Relaxed point defects in NbSiO4 (I41/amd)

Each is one defect in a periodic cell, named by the atoms that it adds and removes. Nearby atoms may have rearranged, and its site needn't be the most stable one. Unless it was free, the lattice is the bulk crystal's, which may come from another functional.

One interstitial H atom (HNb8O32Si8, net moment 1 μB), relaxed in r2SCAN with the lattice free:
49
Lattice="0.1852 -6.6127 -5.8578 -6.6127 0.1851 5.8578 -12.8573 -12.8529 -11.7182" pbc="T T T"
O -13.065 -18.937 -16.491
Si -12.793 -17.779 -15.391
O -13.933 -17.748 -14.246
O -12.8 -15.661 -12.816
Si -9.475 -14.669 -12.46
O -17.255 -17.732 -12.076
Nb -12.738 -14.429 -10.997
H -11.574 -13.265 -10.997
O -16.036 -16.549 -9.908
O -9.614 -12.518 -9.917
Nb -16.101 -14.419 -9.536
Si -6.297 -11.348 -9.534
O -13.97 -14.491 -9.178
O -11.747 -11.23 -8.475
O -7.498 -11.368 -8.446
Nb -9.614 -11.308 -8.086
O -16.152 -13.253 -7.661
O -9.629 -9.196 -7.747
O -12.803 -13.3 -6.968
O -6.38 -9.249 -6.969
Nb -12.913 -11.179 -6.6
Si -3.042 -8.175 -6.6
O -10.807 -11.311 -6.241
O -15.043 -11.114 -6.228
O -10.818 -8.328 -5.503
O -4.236 -8.178 -5.504
O -8.472 -7.98 -5.506
Si -16.234 -11.127 -5.139
Nb -6.363 -8.056 -5.138
O -12.892 -9.967 -4.767
O -6.485 -5.929 -4.771
O -9.554 -10.143 -4.01
O -3.19 -6.073 -4.035
Nb -9.664 -8.029 -3.671
O -7.556 -8.073 -3.306
O -11.776 -7.882 -3.294
O -5.302 -4.744 -2.569
Si -12.98 -7.877 -2.21
Nb -3.188 -4.88 -2.19
O -9.663 -6.81 -1.849
O -3.247 -2.763 -1.829
O -6.374 -6.856 -1.123
Nb -6.521 -4.744 -0.747
O -8.635 -4.635 -0.408
O -2.031 -1.545 0.349
Si -9.801 -4.696 0.72
O -6.472 -3.552 1.088
O -5.365 -1.456 2.55
Si -6.554 -1.447 3.65

One interstitial He atom (HeNb8O32Si8), relaxed in r2SCAN with the lattice free:
49
Lattice="0.0056 -6.6203 5.854 6.6396 0 -5.8477 13.2791 13.2406 -11.6954" pbc="T T T"
O 16.898 10.407 -13.532
He 14.939 10.095 -13.157
O 15.411 8.239 -12.059
O 17.797 8.229 -12.059
Si 16.602 8.255 -10.963
Nb 13.261 11.582 -10.978
O 13.295 7.078 -10.597
O 13.3 9.457 -10.608
O 16.592 7.079 -9.85
Nb 16.622 4.961 -9.483
Si 13.298 8.271 -9.504
O 12.065 5.011 -9.156
O 14.453 4.897 -9.086
O 12.102 8.263 -8.412
O 14.483 8.28 -8.404
Si 13.214 4.96 -8.031
Nb 9.991 8.256 -8.041
O 9.949 3.769 -7.67
O 9.937 6.141 -7.677
O 12.986 3.787 -6.929
O 13.296 6.153 -6.942
Nb 13.253 1.635 -6.572
Si 9.946 4.959 -6.567
O 11.142 1.643 -6.201
O 8.761 1.66 -6.209
O 8.763 4.948 -5.46
O 11.13 5.003 -5.457
Si 9.947 1.651 -5.109
Nb 6.648 4.956 -5.106
O 6.652 0.459 -4.763
O 6.617 2.834 -4.741
O 9.949 0.457 -4.016
O 9.944 2.837 -4.005
Nb 9.956 -1.664 -3.66
Si 6.642 1.634 -3.65
O 7.842 -1.672 -3.306
O 5.474 -1.617 -3.308
O 5.447 1.609 -2.554
O 7.833 1.619 -2.554
Si 6.658 -1.662 -2.198
Nb 3.317 1.651 -2.192
O 3.308 -0.467 -1.824
O 6.656 -2.851 -1.096
O 6.668 -0.479 -1.089
Nb 6.648 -4.97 -0.725
Si 3.39 -1.66 -0.734
O 2.152 -1.723 0.32
O 4.54 -1.61 0.391
O 3.348 -3.786 1.824

One interstitial Cu atom (CuNb12O48Si12, net moment 1 μB), relaxed in r2SCAN with the lattice free:
73
Lattice="6.5889 -6.6048 -0.0092 -3.3481 -3.3441 8.8056 -13.3995 -13.4076 17.5966" pbc="T T T"
O -1.269 -1.69 2.548
O 1.159 -4.988 3.288
O 3.25 -7.059 4.042
O -0.082 -7.13 4.742
Si 3.251 -8.245 5.139
Nb -0.036 -4.989 5.134
O -2.153 -4.831 5.542
O 2.057 -8.263 6.232
Nb -0.082 -8.32 6.592
Si -3.383 -4.967 6.594
O -0.064 -6.19 6.932
O -0.132 -10.461 6.955
O -3.383 -6.202 7.65
O -3.409 -3.809 7.736
Si -0.11 -11.668 8.043
Nb -3.397 -8.36 8.047
O -1.262 -8.327 8.432
O 1.12 -8.349 8.425
O -1.297 -11.668 9.144
O 1.084 -11.665 9.133
Si -0.071 -8.399 9.522
Nb -3.391 -5.039 9.498
O -3.382 -9.543 9.899
O -3.413 -7.161 9.872
O -0.073 -9.584 10.612
O -6.693 -7.163 10.63
O -6.62 -9.557 10.683
Nb -0.12 -11.647 10.983
Si -3.375 -8.343 10.987
O -4.589 -11.689 11.32
O -2.22 -11.682 11.364
O -2.273 -14.89 12.066
O -4.552 -8.314 12.112
Si -3.422 -11.665 12.448
Nb -6.62 -8.253 12.514
O -6.719 -12.817 12.825
O -0.093 -12.769 12.827
O -6.624 -10.252 13.175
O -3.435 -12.85 13.563
Nb -3.472 -14.954 13.94
Si -6.712 -11.652 13.947
O -5.582 -15.017 14.289
O -7.923 -8.219 14.307
O -7.935 -11.733 15.032
O -5.543 -11.763 15.075
Si -6.767 -15.019 15.394
Nb -10.061 -11.734 15.415
O -3.443 -16.19 15.731
O -10.059 -13.858 15.742
O -6.726 -16.222 16.475
O -6.753 -13.833 16.497
Si -10.098 -15.059 16.821
Nb -6.799 -18.35 16.854
O -8.876 -11.717 17.23
O -11.25 -11.738 17.268
O -8.848 -15.069 17.844
O -11.315 -15.046 17.884
Nb -6.764 -15.018 18.31
Si -10.043 -11.731 18.364
O -6.798 -19.543 18.727
O -6.847 -17.144 18.665
O -10.124 -17.308 19.45
Nb -10.015 -15.233 19.643
Si -6.847 -18.308 19.778
O -12.305 -15.259 20.143
Cu -11.633 -13.545 20.8
O -8.002 -18.313 20.907
Nb -10.128 -18.365 21.274
Si -13.517 -15.144 21.264
O -13.456 -13.9 22.332
O -13.474 -16.287 22.388
O -11.31 -18.371 23.102
O -8.958 -21.691 23.842

One interstitial Na atom (NaNb12O48Si12, net moment 1 μB), relaxed in r2SCAN with the lattice free:
73
Lattice="6.7251 -6.6876 0.0129 6.6365 6.5988 0.0067 3.4194 -9.9909 8.8088" pbc="T T T"
O 1.907 -1.613 0.062
O 8.786 -1.761 0.361
O 4.47 -1.658 0.363
O 11.161 -1.749 0.377
Nb 6.682 -1.733 0.715
Si 3.313 1.616 0.742
Nb 6.528 5.018 0.69
Si 10.166 1.497 0.754
O 6.72 -6.201 1.093
O 6.72 -3.841 1.101
O 6.615 0.381 1.093
O 6.389 2.755 1.124
Na 8.396 3.218 1.348
O 10.06 -3.869 1.841
O 10.082 0.326 1.847
O 3.689 -3.905 1.86
O 3.337 0.454 1.879
Si 6.738 -5.021 2.21
Nb 10.046 -1.765 2.216
Si 6.555 1.542 2.216
Nb 3.574 -1.621 2.359
O 7.941 -8.33 2.513
O 5.644 -1.729 2.55
O 7.982 -1.728 2.6
O 12.176 -1.698 2.576
O 7.865 1.676 3.179
O 5.563 -5.077 3.335
O 7.93 -5.012 3.303
O 12.171 -5.186 3.386
Si 6.769 -8.341 3.636
Nb 10.049 -5.061 3.712
Nb 3.438 -5.037 3.678
Si 6.798 -1.723 3.687
O 10.066 -0.553 4.043
O 3.402 -2.916 4.12
O 10.06 -2.938 4.051
O 10.098 -7.143 4.189
O 6.731 -9.55 4.726
O 6.788 -7.175 4.77
O 13.46 -7.213 4.791
O 6.718 -2.905 4.793
Nb 6.731 -5.048 5.147
Si 10.061 -1.74 5.14
Si 10.11 -8.395 5.207
Nb 13.409 -5.076 5.165
O 8.918 -11.734 5.466
O 4.583 -5.051 5.511
O 8.851 -5.046 5.499
O 11.254 -5.014 5.574
O 4.615 -8.345 6.234
O 8.857 -1.706 6.219
O 8.889 -8.425 6.273
O 11.288 -8.382 6.333
Si 10.09 -11.719 6.595
Nb 6.747 -8.374 6.587
Nb 13.44 -8.391 6.624
Si 10.024 -5.064 6.622
O 6.828 -10.485 6.919
O 13.405 -10.533 6.995
O 13.446 -6.263 6.977
O 6.71 -6.238 6.965
O 10.092 -12.905 7.701
O 10.095 -10.527 7.696
O 9.936 -6.265 7.707
O 9.89 -3.842 7.681
Nb 10.147 -15.025 8.059
Si 13.394 -11.738 8.078
Si 6.7 -11.645 8.068
Nb 10.02 -8.407 8.091
O 14.682 -8.486 8.398
O 5.545 -8.373 8.444
O 7.908 -8.414 8.427
O 12.284 -8.34 8.578

One interstitial F atom (FNb12O48Si12, net moment 1.5 μB), relaxed in r2SCAN with the lattice free:
73
Lattice="6.5983 -6.5804 -0.0207 6.6032 6.5853 -0.018 9.8737 -3.2858 8.7832" pbc="T T T"
O 2.122 -1.714 0.33
O 8.746 -1.682 0.329
O 11.115 -1.662 0.315
O 4.507 -1.592 0.344
Nb 6.653 -1.615 0.701
Si 9.937 1.656 0.684
Nb 6.616 4.918 0.713
Si 3.413 1.545 0.753
O 6.581 2.785 1.049
O 6.599 -3.745 1.066
O 7.119 0.435 1.051
O 13.2 0.461 1.071
F 4.959 0.859 1.457
O 9.394 -6.152 1.799
O 9.951 -3.797 1.82
O 9.933 0.459 1.776
O 9.939 2.839 1.79
Si 6.528 1.551 2.136
Si 6.598 -4.924 2.179
Nb 9.917 -1.664 2.158
Nb 3.275 -1.615 2.174
O 12.014 -1.653 2.529
O 14.383 -1.68 2.52
O 5.427 -1.604 2.537
O 7.81 -1.703 2.552
O 7.751 -4.83 3.319
O 7.768 1.656 3.26
O 11.998 1.661 3.251
O 12.071 -4.811 3.395
Nb 9.873 -4.918 3.635
Si 6.61 -1.636 3.639
Si 13.203 -1.636 3.626
Nb 9.876 1.661 3.606
O 9.906 -2.817 4.011
O 9.901 -0.442 3.994
O 16.569 -0.429 3.978
O 9.903 3.771 3.986
O 13.218 -7.021 4.715
O 13.209 -0.423 4.699
O 6.583 -2.805 4.762
O 13.219 -2.791 4.759
Nb 13.211 -4.896 5.08
Si 9.907 -1.621 5.103
Si 16.522 -1.625 5.07
Nb 13.182 1.681 5.088
O 15.308 -4.911 5.433
O 11.079 -4.932 5.487
O 15.295 1.644 5.473
O 11.077 1.681 5.457
O 8.724 -1.627 6.208
O 11.104 -1.62 6.199
O 15.325 -1.615 6.157
O 17.709 -1.646 6.172
Si 16.49 -4.91 6.54
Nb 13.218 -8.195 6.556
Si 9.892 -4.923 6.578
Nb 13.202 -1.604 6.569
O 13.246 -6.101 6.914
O 13.187 -3.72 6.94
O 19.785 -3.718 6.928
O 13.17 0.492 6.894
O 16.508 -6.094 7.644
O 16.455 -3.715 7.637
O 9.898 -3.739 7.682
O 16.5 0.469 7.655
Nb 16.53 -8.214 8.04
Si 13.197 -4.925 8.026
Si 19.797 -4.928 8.005
Nb 16.536 -1.623 8.018
O 14.353 -1.536 8.255
O 18.653 -1.544 8.33
O 12.06 -1.621 8.394
O 21.007 -1.635 8.371

One interstitial C atom (CNb12O48Si12), relaxed in r2SCAN with the lattice free:
73
Lattice="6.6426 -6.6338 -0.0135 6.5818 6.573 0.035 3.3663 -9.8876 8.7847" pbc="T T T"
O 2.087 -1.543 0.342
O 4.467 -1.701 0.394
O 8.722 -1.658 0.358
O 11.096 -1.731 0.385
Nb 6.603 -1.669 0.728
Si 9.785 1.525 0.657
Si 3.243 1.618 0.754
Nb 6.578 4.935 0.759
O 6.596 -6.167 1.06
O 6.647 -3.802 1.121
O 6.612 0.45 1.093
O 6.635 2.82 1.144
O 9.9 -3.823 1.841
C 2.988 -3.71 1.798
O 3.246 0.423 1.848
O 9.944 0.412 1.834
Si 6.606 -5.018 2.207
Nb 3.321 -1.698 2.22
Nb 9.92 -1.695 2.206
Si 6.591 1.616 2.223
O 4.303 -3.544 2.261
O 7.84 -8.206 2.548
O 7.791 -1.683 2.561
O 12.043 -1.706 2.595
O 5.421 -1.403 2.582
O 7.814 -4.976 3.292
O 12.041 -5.01 3.301
O 7.768 1.534 3.348
O 5.471 -5.269 3.362
Nb 3.308 -4.889 3.576
Si 6.657 -8.279 3.659
Nb 9.926 -4.986 3.675
Si 6.602 -1.633 3.663
O 9.918 -7.106 4.026
O 9.914 -2.834 4.037
O 9.894 -0.441 4.031
O 9.702 -9.484 4.124
O 6.649 -9.485 4.736
O 6.524 -2.873 4.701
O 6.697 -7.122 4.8
O 13.295 -7.124 4.798
Nb 6.63 -5.001 5.135
Si 9.91 -1.636 5.137
Si 9.882 -8.261 5.153
Nb 13.249 -5.015 5.161
O 8.803 -11.63 5.453
O 8.757 -5.014 5.494
O 11.129 -4.96 5.511
O 4.558 -4.816 5.539
O 4.516 -8.216 6.203
O 11.111 -8.245 6.192
O 8.719 -1.667 6.233
O 8.732 -8.217 6.286
Si 9.979 -11.56 6.567
Nb 6.631 -8.274 6.606
Nb 13.238 -8.326 6.56
Si 9.936 -4.971 6.607
O 6.714 -10.397 6.94
O 6.726 -3.798 6.94
O 6.602 -6.171 6.989
O 13.192 -6.204 7.012
O 9.977 -12.749 7.682
O 9.883 -10.385 7.686
O 9.946 -6.149 7.72
O 9.905 -3.773 7.694
Nb 9.959 -14.867 8.038
Si 6.65 -11.57 8.059
Si 13.286 -11.599 8.051
Nb 9.925 -8.277 8.062
O 12.011 -8.525 8.324
O 5.433 -8.28 8.423
O 14.401 -8.3 8.409
O 7.812 -8.261 8.463

One interstitial Ni atom (Nb12NiO48Si12), relaxed in r2SCAN with the lattice free:
73
Lattice="6.6247 -6.6498 0.0295 6.6212 6.6464 -0.0284 -3.3133 9.9342 8.7981" pbc="T T T"
O 2.123 -1.655 0.374
O 4.494 -1.664 0.426
O 8.763 -1.738 0.413
O 4.514 4.971 0.364
Si 3.325 1.671 0.721
Si 9.966 1.689 0.743
Nb 6.63 4.978 0.739
Nb 6.575 -1.821 0.936
O 6.636 -3.901 1.116
O 6.617 2.748 1.064
O 6.612 7.05 1.103
O 6.464 0.214 1.426
O 3.328 0.478 1.817
O 9.936 0.466 1.816
O 3.331 2.853 1.839
O 9.95 2.859 1.852
Si 6.591 1.602 2.217
Nb 3.34 4.96 2.227
Nb 9.927 4.977 2.194
Si 6.624 8.23 2.198
O 5.449 4.934 2.563
O 7.816 4.983 2.568
O 5.41 -1.867 2.712
O 1.235 4.886 2.66
O 1.192 1.625 3.322
O 7.804 1.684 3.306
O 5.432 8.299 3.293
O 5.429 1.73 3.352
Nb 3.324 1.666 3.678
Si 0.022 4.931 3.723
Si 6.629 4.964 3.676
Nb 3.299 8.306 3.665
O 3.356 6.173 4.017
O 9.964 6.193 3.968
O 3.349 3.791 4.062
O 9.855 3.792 4.053
O 6.644 3.79 4.794
O 0.017 6.169 4.763
O 6.566 6.172 4.753
O 0.053 3.769 4.85
Nb 6.631 1.659 5.149
Si 3.333 5.002 5.141
Si 9.941 5.027 5.091
Nb 6.614 8.294 5.137
O 4.505 1.667 5.533
O 2.114 8.214 5.459
O 4.49 8.302 5.5
O 8.744 8.327 5.497
O 8.715 5.193 6.141
O 4.537 11.703 6.12
O 2.143 5.022 6.243
O 4.511 4.995 6.253
Si 3.313 1.731 6.622
Nb 0.027 5.002 6.604
Nb 6.619 4.987 6.604
Si 3.276 8.361 6.593
O 0.022 7.115 6.977
O 6.631 7.099 6.963
O 0.017 9.497 6.98
O 6.619 9.485 7.017
O 3.131 9.747 7.388
O 3.309 2.914 7.715
O 3.311 7.215 7.747
O 3.312 13.863 7.704
Nb 3.256 11.783 7.877
Nb 3.322 4.985 8.078
Si 0.015 8.303 8.083
Si 6.651 8.261 8.083
O 1.177 11.638 8.381
O 7.826 11.63 8.428
O 5.449 11.692 8.411
O 5.432 4.979 8.462
Ni 4.505 9.941 8.795
